Relaxed point defects in TaON (P21/c)

Each is one defect in a periodic cell, named by the atoms that it adds and removes. Nearby atoms may have rearranged, and its site needn't be the most stable one. Unless it was free, the lattice is the bulk crystal's, which may come from another functional.

One interstitial Ne atom (N32NeO32Ta32, charge +2), loosely relaxed in r2SCAN:
97
Lattice="-1.7299 0 10.2272 9.0779 0 5.1073 -0.8649 10.0696 5.1136" pbc="T T T"
Ta 0.808 0.233 1.418
N -0.225 3.772 2.711
O 1.634 0.913 3.262
Ta 0.343 2.281 3.985
O 2.063 3.389 4.33
N 3.865 1.214 4.983
N 4.393 3.785 5.214
N -0.637 8.874 5.208
N -0.614 3.777 5.257
O 1.191 1.595 5.84
O 6.148 1.668 5.928
O 1.151 6.684 5.951
Ta 2.89 2.713 6.193
Ta 7.711 2.801 6.216
Ta 2.879 7.769 6.232
Ta -0.056 0.142 6.471
Ta 4.877 0.201 6.549
Ta -0.073 5.239 6.579
Ta 4.848 5.261 6.58
O 1.604 4.111 6.9
O 6.532 4.144 6.932
O 1.61 9.133 6.925
N 3.418 1.264 7.535
N 8.388 1.306 7.481
N 3.378 6.31 7.58
N -1.087 3.677 7.84
N 3.911 3.728 7.762
N -1.026 8.771 7.754
N 3.948 8.77 7.764
O 0.819 0.818 8.3
O 5.725 0.848 8.425
O 0.722 5.866 8.473
O 5.704 5.908 8.453
Ta 2.466 9.829 8.749
Ta 2.441 4.778 8.769
Ta 7.415 4.802 8.811
Ta -0.388 2.116 8.967
Ta 4.479 2.27 9.088
Ta -0.482 7.329 9.088
Ta 4.453 7.314 9.113
O 6.179 3.357 9.43
O 1.191 8.414 9.42
O 6.176 8.413 9.425
O 1.138 3.378 9.474
N 3.03 1.21 10.084
N 7.971 1.175 10.056
N 2.956 6.238 10.115
N 7.953 6.252 10.15
N 3.491 3.773 10.308
N -1.508 8.734 10.299
N 3.502 8.825 10.313
O 0.525 1.34 10.817
O 5.308 1.608 10.988
O 0.317 6.709 11.021
O 5.269 6.666 11.003
Ne -0.753 2.997 11.188
Ta 2.067 2.697 11.299
Ta 7.003 2.695 11.309
Ta 2.054 7.764 11.324
Ta 6.98 7.775 11.306
Ta 3.98 5.252 11.641
Ta 4.034 0.208 11.656
O 5.701 4.12 11.922
Ta -0.832 5.43 11.919
O 0.787 9.141 11.976
O 5.731 9.188 11.97
O 0.827 4.196 12.051
N 7.575 1.209 12.582
N 2.568 1.266 12.654
N 2.53 6.317 12.69
N 7.511 6.319 12.671
N 3.103 3.726 12.872
N -1.896 8.781 12.882
N 3.095 8.769 12.88
O 4.821 5.91 13.51
O 4.868 0.864 13.555
Ta 6.469 4.841 13.68
O -0.09 5.94 13.711
Ta 6.553 9.811 13.843
Ta 1.634 4.777 13.922
Ta 1.631 9.805 13.875
Ta 3.602 2.284 14.201
Ta 3.573 7.324 14.247
Ta -1.407 7.38 14.302
O 5.34 3.322 14.521
O 5.301 8.385 14.542
O 0.322 8.447 14.577
N 7.167 1.33 15.147
N 7.047 6.179 15.276
N 2.106 6.252 15.255
N 2.642 8.817 15.438
N 7.189 4.715 15.521
O 4.41 6.647 16.128
Ta 6.082 7.766 16.469
O 4.864 9.182 17.11
N 6.658 6.36 17.85
Ta 5.694 9.861 18.976

One interstitial Ne atom (N32NeO32Ta32, charge +4), loosely relaxed in r2SCAN:
97
Lattice="-1.7299 0 10.2272 9.0779 0 5.1073 -0.8649 10.0696 5.1136" pbc="T T T"
Ta 0.828 0.253 1.439
N -0.14 3.722 2.589
O 1.641 0.887 3.298
Ta 0.369 2.252 4.004
O 2.102 3.371 4.338
N 3.896 1.212 4.987
N -0.583 3.766 5.203
N 4.459 3.757 5.228
N -0.641 8.891 5.234
O 1.192 1.587 5.856
O 6.136 1.614 5.964
O 1.132 6.715 5.988
Ta 2.907 2.696 6.2
Ta 2.885 7.758 6.245
Ta 7.708 2.618 6.266
Ta -0.055 0.117 6.488
Ta 4.844 0.147 6.569
Ta -0.065 5.222 6.586
Ta 4.891 5.234 6.602
O 1.632 4.126 6.861
O 6.623 4.162 6.895
O 1.646 9.189 6.897
N 3.4 1.233 7.543
N 8.372 1.246 7.543
N 3.411 6.305 7.589
N 3.941 3.701 7.745
N -1.07 3.68 7.824
N -1.005 8.784 7.76
N 3.965 8.772 7.774
O 0.809 0.773 8.326
O 5.713 0.819 8.435
O 0.729 5.839 8.468
O 5.728 5.88 8.472
Ta 2.459 4.766 8.744
Ta 2.505 9.849 8.744
Ta 7.435 4.799 8.77
Ta -0.373 2.117 8.933
Ta -0.394 7.398 9.049
Ta 4.484 2.254 9.088
Ta 4.456 7.308 9.122
O 1.223 3.318 9.389
O 6.217 3.321 9.385
O 1.212 8.388 9.36
O 6.178 8.42 9.438
N 7.988 1.128 10.075
N 3.016 1.189 10.094
N 2.922 6.237 10.107
N 7.938 6.239 10.161
N 3.511 3.771 10.285
N -1.518 8.647 10.313
N 3.465 8.797 10.322
Ne -0.797 3.445 10.623
O 0.433 1.52 10.904
O 5.308 1.616 10.993
O 0.192 6.628 10.986
O 5.258 6.664 10.991
Ta 2.094 2.663 11.286
Ta 7.021 2.681 11.283
Ta 2.009 7.708 11.326
Ta 6.977 7.763 11.319
Ta 3.949 5.256 11.603
Ta 4.029 0.206 11.66
O 5.718 4.14 11.868
O 0.759 9.098 11.957
O 5.723 9.154 12
O 0.83 4.08 12.086
Ta -0.696 5.303 12.151
N 7.575 1.21 12.592
N 2.583 1.27 12.671
N 2.452 6.279 12.683
N 7.525 6.331 12.725
N 3.147 3.713 12.868
N 3.064 8.723 12.871
N -1.917 8.81 12.919
O 4.735 5.912 13.429
O 4.892 0.907 13.577
Ta 6.39 4.846 13.599
O -0.057 5.943 13.806
Ta 1.626 9.783 13.878
Ta 6.531 9.768 13.871
Ta 1.714 4.737 13.972
Ta 3.631 2.286 14.212
Ta 3.55 7.321 14.255
Ta -1.43 7.407 14.333
O 5.452 3.382 14.601
O 0.319 8.429 14.58
O 5.244 8.422 14.592
N 7.172 1.364 15.197
N 6.495 6.226 15.162
N 2.127 6.222 15.281
N 2.633 8.807 15.447
N 7.201 5.284 15.502
O 4.393 6.674 16.166
Ta 6.044 7.827 16.542
O 4.848 9.222 17.156
N 6.711 6.367 17.843
Ta 5.687 9.88 19.015

One interstitial Ne atom (N32NeO32Ta32, charge +3, atomic moments summing to 0.7 μB), loosely relaxed in r2SCAN:
97
Lattice="-1.7299 0 10.2272 9.0779 0 5.1073 -0.8649 10.0696 5.1136" pbc="T T T"
Ta 0.827 0.251 1.442
N -0.148 3.714 2.609
O 1.637 0.891 3.307
Ta 0.371 2.266 4.004
O 2.103 3.391 4.348
N 3.896 1.211 4.995
N -0.582 3.787 5.212
N 4.458 3.77 5.23
N -0.626 8.896 5.226
O 1.208 1.605 5.86
O 6.147 1.628 5.962
O 1.158 6.711 5.966
Ta 2.923 2.712 6.207
Ta 7.715 2.66 6.245
Ta 2.896 7.769 6.247
Ta -0.043 0.156 6.485
Ta 4.855 0.158 6.573
Ta -0.043 5.241 6.564
Ta 4.905 5.259 6.595
O 1.645 4.131 6.875
O 6.615 4.161 6.904
O 1.638 9.176 6.915
N 8.379 1.257 7.527
N 3.414 1.251 7.552
N 3.418 6.312 7.587
N -1.057 3.692 7.842
N 3.952 3.719 7.756
N -1.019 8.771 7.765
N 3.959 8.778 7.783
O 0.825 0.793 8.338
O 5.721 0.838 8.439
O 0.733 5.858 8.47
O 5.736 5.896 8.467
Ta 2.461 4.776 8.755
Ta 7.44 4.81 8.771
Ta 2.477 9.825 8.768
Ta -0.37 2.122 8.936
Ta 4.491 2.27 9.097
Ta -0.481 7.347 9.066
Ta 4.459 7.313 9.125
O 1.234 3.323 9.402
O 6.211 3.351 9.405
O 1.183 8.394 9.41
O 6.182 8.427 9.435
N 3.029 1.196 10.105
N 7.984 1.191 10.072
N 2.94 6.239 10.113
N 7.96 6.258 10.127
N 3.517 3.779 10.301
N -1.492 8.766 10.318
N 3.471 8.8 10.329
Ne -0.737 3.411 10.667
O 0.447 1.503 10.913
O 5.316 1.623 11.002
O 0.205 6.65 11.008
O 5.271 6.672 10.995
Ta 2.105 2.666 11.303
Ta 7.02 2.711 11.3
Ta 2.002 7.722 11.324
Ta 6.987 7.775 11.307
Ta 3.974 5.258 11.621
Ta 4.043 0.21 11.671
O 5.723 4.147 11.895
O 0.773 9.122 11.98
O 5.731 9.172 11.994
O 0.841 4.089 12.106
Ta -0.724 5.289 12.109
N 7.576 1.22 12.595
N 7.552 6.314 12.643
N 2.584 1.268 12.679
N 2.488 6.289 12.688
N 3.156 3.719 12.877
N 3.077 8.736 12.878
N -1.897 8.809 12.908
O 4.78 5.925 13.466
O 4.895 0.891 13.576
Ta 6.434 4.882 13.65
O -0.04 5.965 13.769
Ta 1.64 9.794 13.883
Ta 6.55 9.806 13.872
Ta 1.712 4.753 13.964
Ta 3.635 2.286 14.214
Ta 3.572 7.329 14.261
Ta -1.407 7.408 14.309
O 5.429 3.361 14.575
O 0.334 8.448 14.591
O 5.276 8.43 14.582
N 6.772 6.345 15.074
N 7.18 1.367 15.192
N 2.137 6.238 15.278
N 7.209 5.189 15.515
N 2.652 8.814 15.455
O 4.426 6.674 16.151
Ta 6.094 7.821 16.5
O 4.867 9.206 17.146
N 6.719 6.364 17.829
Ta 5.702 9.876 19.003

One interstitial Ne atom (N64NeO64Ta64), loosely relaxed in r2SCAN:
193
Lattice="-8.213 0 -10.2209 9.9429 -10.0696 -0.0063 -9.9429 -10.0696 0.0063" pbc="T T T"
N -7.973 -16.305 -10.125
N -12.955 -11.286 -10.124
N -7.955 -11.295 -10.114
N -2.975 -11.3 -10.119
N -7.943 -6.268 -10.114
N -2.975 -6.279 -10.118
N -12.921 -6.245 -10.115
N -7.926 -1.23 -10.099
Ne -15.386 -10.022 -10.042
O -6.16 -3.432 -9.454
O -11.146 -13.461 -9.434
O -1.193 -13.464 -9.444
O -6.178 -13.446 -9.433
O -11.13 -8.424 -9.431
O -6.17 -8.432 -9.438
O -1.193 -8.431 -9.442
O -6.305 -18.287 -9.305
Ta -9.427 -17.394 -9.125
Ta -14.408 -12.412 -9.104
Ta -9.433 -12.357 -9.116
Ta -4.457 -12.359 -9.119
Ta -14.418 -7.303 -9.1
Ta -9.426 -7.323 -9.113
Ta -4.458 -7.332 -9.12
Ta -9.421 -2.294 -9.117
Ta -7.432 -14.865 -8.767
Ta -2.456 -14.872 -8.775
Ta -12.402 -9.835 -8.783
Ta -7.432 -9.842 -8.769
Ta -2.454 -9.847 -8.776
Ta -7.433 -4.813 -8.767
Ta -2.45 -4.825 -8.774
Ta 2.46 -9.838 -8.7
O -10.682 -15.983 -8.453
O -5.69 -15.901 -8.453
O -10.693 -10.94 -8.452
O -5.717 -10.942 -8.452
O -0.748 -10.948 -8.454
O -10.688 -5.906 -8.445
O -5.717 -5.916 -8.447
O -5.815 -1.065 -8.271
N -8.912 -13.812 -7.768
N -3.934 -13.813 -7.769
N -13.909 -8.801 -7.796
N -8.911 -8.779 -7.767
N -3.935 -8.784 -7.778
N 1.006 -8.784 -7.762
N -3.931 -3.761 -7.774
N -8.904 -3.741 -7.764
N -8.377 -16.4 -7.565
N -3.42 -16.401 -7.565
N -13.352 -11.369 -7.562
N -8.39 -11.355 -7.559
N -3.412 -11.358 -7.565
N -8.386 -6.321 -7.554
N -3.411 -6.326 -7.564
N 1.529 -11.355 -7.543
O -6.612 -14.224 -6.867
O -1.634 -14.229 -6.88
O -11.587 -9.192 -6.883
O -6.605 -9.192 -6.886
O -1.64 -9.201 -6.879
O 3.329 -9.214 -6.866
O -6.599 -4.153 -6.878
O -1.627 -4.165 -6.885
Ta -9.856 -15.332 -6.561
Ta -4.895 -15.325 -6.562
Ta -9.867 -10.294 -6.561
Ta -4.893 -10.295 -6.568
Ta -9.867 -5.262 -6.556
Ta -4.892 -5.264 -6.561
Ta -14.836 -10.339 -6.546
Ta 0.059 -10.302 -6.546
Ta -2.904 -17.858 -6.223
Ta -7.869 -12.808 -6.21
Ta -2.895 -12.814 -6.216
Ta 2.08 -12.816 -6.203
Ta -7.867 -7.779 -6.214
Ta -2.891 -7.777 -6.222
Ta 2.08 -7.782 -6.21
Ta -2.883 -2.749 -6.216
O -6.15 -16.752 -5.905
O -11.122 -11.71 -5.891
O -6.152 -11.713 -5.901
O -1.188 -11.715 -5.889
O -11.131 -6.677 -5.891
O -6.153 -6.672 -5.895
O -1.173 -6.678 -5.903
O -6.169 -1.637 -5.812
N -4.37 -18.919 -5.22
N -9.341 -13.88 -5.212
N -4.376 -13.873 -5.213
N 0.602 -13.877 -5.215
N -9.352 -8.837 -5.212
N -4.366 -8.839 -5.228
N 0.603 -8.846 -5.209
N -4.367 -3.808 -5.216
N -3.844 -16.333 -5.01
N -8.817 -11.295 -5.004
N -3.845 -11.297 -5.016
N 1.119 -11.303 -4.995
N -8.823 -6.266 -4.998
N -3.844 -6.266 -5.008
N 1.132 -6.272 -5.013
N -3.838 -1.24 -5.002
O -7.032 -8.428 -4.354
O -2.068 -18.5 -4.332
O -7.036 -13.46 -4.317
O -2.07 -13.466 -4.323
O 2.906 -13.475 -4.316
O -2.057 -8.43 -4.335
O 2.911 -8.433 -4.327
O -2.058 -3.396 -4.329
Ta -5.316 -17.406 -4.011
Ta -10.289 -12.358 -4.002
Ta -5.322 -12.364 -4.018
Ta -0.353 -12.367 -4.001
Ta -10.305 -7.325 -4.001
Ta -5.324 -7.324 -4.015
Ta -0.349 -7.328 -4.009
Ta -5.322 -2.293 -3.989
Ta -3.331 -14.881 -3.657
Ta 1.647 -14.883 -3.657
Ta -8.301 -9.823 -3.661
Ta -3.306 -9.841 -3.679
Ta 1.649 -9.846 -3.654
Ta 6.623 -9.847 -3.665
Ta -3.319 -4.811 -3.66
Ta 1.653 -4.819 -3.665
O -6.574 -15.991 -3.352
O -6.567 -10.925 -3.369
O -1.618 -15.977 -3.34
O 3.359 -10.951 -3.322
O -11.547 -10.948 -3.332
O -1.604 -10.944 -3.345
O -6.587 -5.918 -3.333
O -1.609 -5.913 -3.342
N -4.811 -13.814 -2.654
N 0.169 -13.816 -2.658
N -4.78 -8.786 -2.683
N 0.169 -8.784 -2.659
N 5.145 -8.788 -2.666
N -4.797 -3.753 -2.654
N 0.178 -3.746 -2.665
N -9.783 -8.775 -2.649
N -4.275 -16.401 -2.452
N -4.253 -11.363 -2.466
N 5.672 -11.36 -2.451
N -4.282 -6.326 -2.455
N 0.693 -6.331 -2.455
N 0.685 -16.388 -2.447
N -9.235 -11.353 -2.443
N 0.692 -11.359 -2.444
O -2.507 -14.226 -1.766
O 2.472 -14.233 -1.765
O -2.49 -9.192 -1.777
O 2.474 -9.198 -1.769
O 7.451 -9.199 -1.775
O -7.443 -9.13 -1.843
O -2.492 -4.159 -1.773
O 2.449 -4.239 -1.778
Ta -5.757 -15.346 -1.453
Ta -0.794 -15.317 -1.453
Ta -5.704 -10.297 -1.529
Ta 4.189 -10.299 -1.45
Ta -10.714 -10.298 -1.438
Ta -0.787 -10.295 -1.449
Ta -5.751 -5.258 -1.448
Ta -0.777 -5.259 -1.449
Ta 1.208 -17.815 -1.095
Ta -3.764 -12.816 -1.093
Ta 1.215 -12.81 -1.101
Ta 6.192 -12.814 -1.106
Ta -3.74 -7.768 -1.108
Ta 1.214 -7.782 -1.103
Ta 6.19 -7.786 -1.11
Ta 1.241 -2.753 -1.122
O -6.926 -11.897 -0.912
O -2.045 -16.747 -0.785
O -2.055 -11.706 -0.781
O 2.927 -11.709 -0.781
O -7.016 -6.671 -0.772
O -2.039 -6.665 -0.774
O 2.934 -6.695 -0.787
O -2.032 -1.642 -0.78
N -0.255 -18.92 -0.09
N -5.222 -13.902 -0.096
N -0.269 -13.861 -0.106
N 4.707 -13.866 -0.108
N -5.192 -8.811 -0.138
N -0.266 -8.84 -0.103
N 4.712 -8.846 -0.109
N -0.261 -3.813 -0.101
